Relaxed structures from a DFT study of these cases:
- W (Im-3m)
- pseudomorphic W on Nb(100)

They can include metastable forms and reference structures, such as a clean host or a free molecule. Learned potentials proposed many of the starting structures, and made any amorphous part.

Whole layers (Nb10W, net moment 0.5 μB), relaxed in r2SCAN+rVV10 with the first 2 atoms held:
11
Lattice="3.2937 0 0 0 3.2937 0 0 0 36.8" pbc="T T F"
Nb 0 0 2
Nb 1.647 1.647 3.647
Nb 0.001 0.001 5.243
Nb 1.65 1.65 6.954
Nb 0.005 0.005 8.571
Nb 1.654 1.654 10.215
Nb 0.009 0.009 11.899
Nb 1.658 1.658 13.489
Nb 0.013 0.013 15.145
Nb 1.66 1.66 16.854
W 0.013 0.013 18.146

Whole layers (Nb10W), relaxed in PBEsol with the first 2 atoms held:
11
Lattice="3.2714 0 0 0 3.2714 0 0 0 36.5509" pbc="T T F"
Nb 0 0 1.986
Nb 1.636 1.636 3.622
Nb 0 0 5.207
Nb 1.636 1.636 6.906
Nb 0 0 8.511
Nb 1.636 1.636 10.145
Nb 0.001 0.001 11.816
Nb 1.636 1.636 13.392
Nb 0.001 0.001 15.04
Nb 1.637 1.637 16.732
W 0.001 0.001 18.019

Whole layers (Nb10W), relaxed in rev-vdW-DF2 with the first 2 atoms held:
11
Lattice="3.2925 0 0 0 3.2925 0 0 0 36.7867" pbc="T T F"
Nb 0 0 1.999
Nb 1.646 1.646 3.646
Nb 0.001 0.001 5.243
Nb 1.649 1.649 6.952
Nb 0.004 0.004 8.568
Nb 1.653 1.653 10.212
Nb 0.008 0.008 11.893
Nb 1.656 1.656 13.482
Nb 0.011 0.011 15.136
Nb 1.657 1.657 16.843
W 0.011 0.011 18.138

Whole layers (Nb10W, net moment 0.1 μB), relaxed in RPBE with the first 2 atoms held:
11
Lattice="3.3291 0 0 0 3.3291 0 0 0 37.1956" pbc="T T F"
Nb 0 0 2.022
Nb 1.665 1.665 3.686
Nb 0 0 5.3
Nb 1.665 1.665 7.027
Nb 0.002 0.002 8.661
Nb 1.667 1.667 10.323
Nb 0.003 0.003 12.025
Nb 1.668 1.668 13.631
Nb 0.003 0.003 15.296
Nb 1.668 1.668 17.027
W 0.003 0.003 18.315

Whole layers (Nb10W2, net moment 0.6 μB), relaxed in r2SCAN+rVV10 with the first 2 atoms held:
12
Lattice="3.2937 0 0 0 3.2937 0 0 0 36.8" pbc="T T F"
Nb 0 0 2
Nb 1.647 1.647 3.647
Nb 0 0 5.245
Nb 1.644 1.644 6.948
Nb 3.288 3.288 8.581
Nb 1.641 1.641 10.221
Nb 3.29 3.29 11.877
Nb 1.647 1.647 13.538
Nb 0.001 0.001 15.143
Nb 1.648 1.648 16.775
W 0.002 0.002 18.453
W 1.648 1.648 19.723

Whole layers (Nb10W2), relaxed in PBEsol with the first 2 atoms held:
12
Lattice="3.2714 0 0 0 3.2714 0 0 0 36.5509" pbc="T T F"
Nb 0 0 1.986
Nb 1.636 1.636 3.622
Nb 0 0 5.21
Nb 1.636 1.636 6.901
Nb 0 0 8.523
Nb 1.636 1.636 10.155
Nb 0 0 11.798
Nb 1.636 1.636 13.45
Nb 0.001 0.001 15.041
Nb 1.636 1.636 16.677
W 0.001 0.001 18.34
W 1.636 1.636 19.622

Whole layers (Nb10W2), relaxed in rev-vdW-DF2 with the first 2 atoms held:
12
Lattice="3.2925 0 0 0 3.2925 0 0 0 36.7867" pbc="T T F"
Nb 0 0 1.999
Nb 1.646 1.646 3.646
Nb 0 0 5.246
Nb 1.646 1.646 6.946
Nb 3.292 3.292 8.578
Nb 1.645 1.645 10.222
Nb 3.292 3.292 11.874
Nb 1.646 1.646 13.537
Nb 3.292 3.292 15.14
Nb 1.646 1.646 16.78
W 3.292 3.292 18.458
W 1.646 1.646 19.744

Whole layers (Nb10W2), relaxed in RPBE with the first 2 atoms held:
12
Lattice="3.3291 0 0 0 3.3291 0 0 0 37.1956" pbc="T T F"
Nb 0 0 2.022
Nb 1.665 1.665 3.686
Nb 0 0 5.301
Nb 1.664 1.664 7.02
Nb 3.328 3.328 8.669
Nb 1.664 1.664 10.328
Nb 0 0 11.999
Nb 1.665 1.665 13.681
Nb 0.001 0.001 15.298
Nb 1.666 1.666 16.948
W 0.002 0.002 18.643
W 1.666 1.666 19.923

Whole layers (Nb10W3, net moment 0.7 μB), relaxed in r2SCAN+rVV10 with the first 2 atoms held:
13
Lattice="3.2937 0 0 0 3.2937 0 0 0 36.8" pbc="T T F"
Nb 0 0 2
Nb 1.647 1.647 3.647
Nb 0 0 5.245
Nb 1.648 1.648 6.951
Nb 0.003 0.003 8.573
Nb 1.651 1.651 10.219
Nb 0.005 0.005 11.882
Nb 1.653 1.653 13.505
Nb 0.006 0.006 15.152
Nb 1.653 1.653 16.795
W 0.007 0.007 18.329
W 1.654 1.654 19.936
W 0.007 0.007 21.215

Whole layers (Nb10W3), relaxed in PBEsol with the first 2 atoms held:
13
Lattice="3.2714 0 0 0 3.2714 0 0 0 36.5509" pbc="T T F"
Nb 0 0 1.986
Nb 1.636 1.636 3.622
Nb 0 0 5.21
Nb 1.637 1.637 6.904
Nb 0.002 0.002 8.514
Nb 1.639 1.639 10.152
Nb 0.004 0.004 11.8
Nb 1.64 1.64 13.415
Nb 0.005 0.005 15.058
Nb 1.641 1.641 16.684
W 0.005 0.005 18.224
W 1.641 1.641 19.827
W 0.005 0.005 21.113

Whole layers (Nb10W3), relaxed in rev-vdW-DF2 with the first 2 atoms held:
13
Lattice="3.2925 0 0 0 3.2925 0 0 0 36.7867" pbc="T T F"
Nb 0 0 1.999
Nb 1.646 1.646 3.646
Nb 0 0 5.246
Nb 1.648 1.648 6.949
Nb 0.003 0.003 8.57
Nb 1.65 1.65 10.218
Nb 0.005 0.005 11.876
Nb 1.653 1.653 13.502
Nb 0.007 0.007 15.154
Nb 1.653 1.653 16.792
W 0.007 0.007 18.337
W 1.653 1.653 19.952
W 0.007 0.007 21.244

Whole layers (Nb10W3), relaxed in RPBE with the first 2 atoms held:
13
Lattice="3.3291 0 0 0 3.3291 0 0 0 37.1956" pbc="T T F"
Nb 0 0 2.022
Nb 1.665 1.665 3.686
Nb 0 0 5.301
Nb 1.665 1.665 7.023
Nb 0.002 0.002 8.661
Nb 1.667 1.667 10.325
Nb 0.004 0.004 12.003
Nb 1.669 1.669 13.645
Nb 0.005 0.005 15.312
Nb 1.67 1.67 16.968
W 0.005 0.005 18.516
W 1.67 1.67 20.145
W 0.005 0.005 21.43

Whole layers (Nb10W), relaxed in r2SCAN+rVV10 with the first 2 atoms held:
11
Lattice="3.2937 0 0 0 3.2937 0 0 0 36.8" pbc="T T F"
Nb 0 0 2
Nb 1.647 1.647 3.647
Nb 0 0 5.243
Nb 1.648 1.648 6.953
Nb 0.002 0.002 8.566
Nb 1.649 1.649 10.215
Nb 0.001 0.001 11.89
Nb 1.647 1.647 13.478
Nb 3.293 3.293 15.164
W 1.645 1.645 16.786
Nb 3.292 3.292 18.182

Whole layers (Nb10W), relaxed in PBEsol with the first 2 atoms held:
11
Lattice="3.2714 0 0 0 3.2714 0 0 0 36.5509" pbc="T T F"
Nb 0 0 1.986
Nb 1.636 1.636 3.622
Nb 0 0 5.208
Nb 1.636 1.636 6.906
Nb 0 0 8.508
Nb 1.636 1.636 10.147
Nb 0 0 11.809
Nb 1.636 1.636 13.388
Nb 3.271 3.271 15.066
W 1.635 1.635 16.679
Nb 3.271 3.271 18.079

Whole layers (Nb10W), relaxed in rev-vdW-DF2 with the first 2 atoms held:
11
Lattice="3.2925 0 0 0 3.2925 0 0 0 36.7867" pbc="T T F"
Nb 0 0 1.999
Nb 1.646 1.646 3.646
Nb 0 0 5.244
Nb 1.646 1.646 6.952
Nb 3.292 3.292 8.565
Nb 1.646 1.646 10.213
Nb 3.292 3.292 11.886
Nb 1.646 1.646 13.476
Nb 3.292 3.292 15.163
W 1.645 1.645 16.788
Nb 3.292 3.292 18.196

Whole layers (Nb10W), relaxed in RPBE with the first 2 atoms held:
11
Lattice="3.3291 0 0 0 3.3291 0 0 0 37.1956" pbc="T T F"
Nb 0 0 2.022
Nb 1.665 1.665 3.686
Nb 0 0 5.299
Nb 1.665 1.665 7.025
Nb 0 0 8.655
Nb 1.665 1.665 10.322
Nb 0 0 12.013
Nb 1.665 1.665 13.618
Nb 0 0 15.32
W 1.665 1.665 16.96
Nb 0 0 18.367
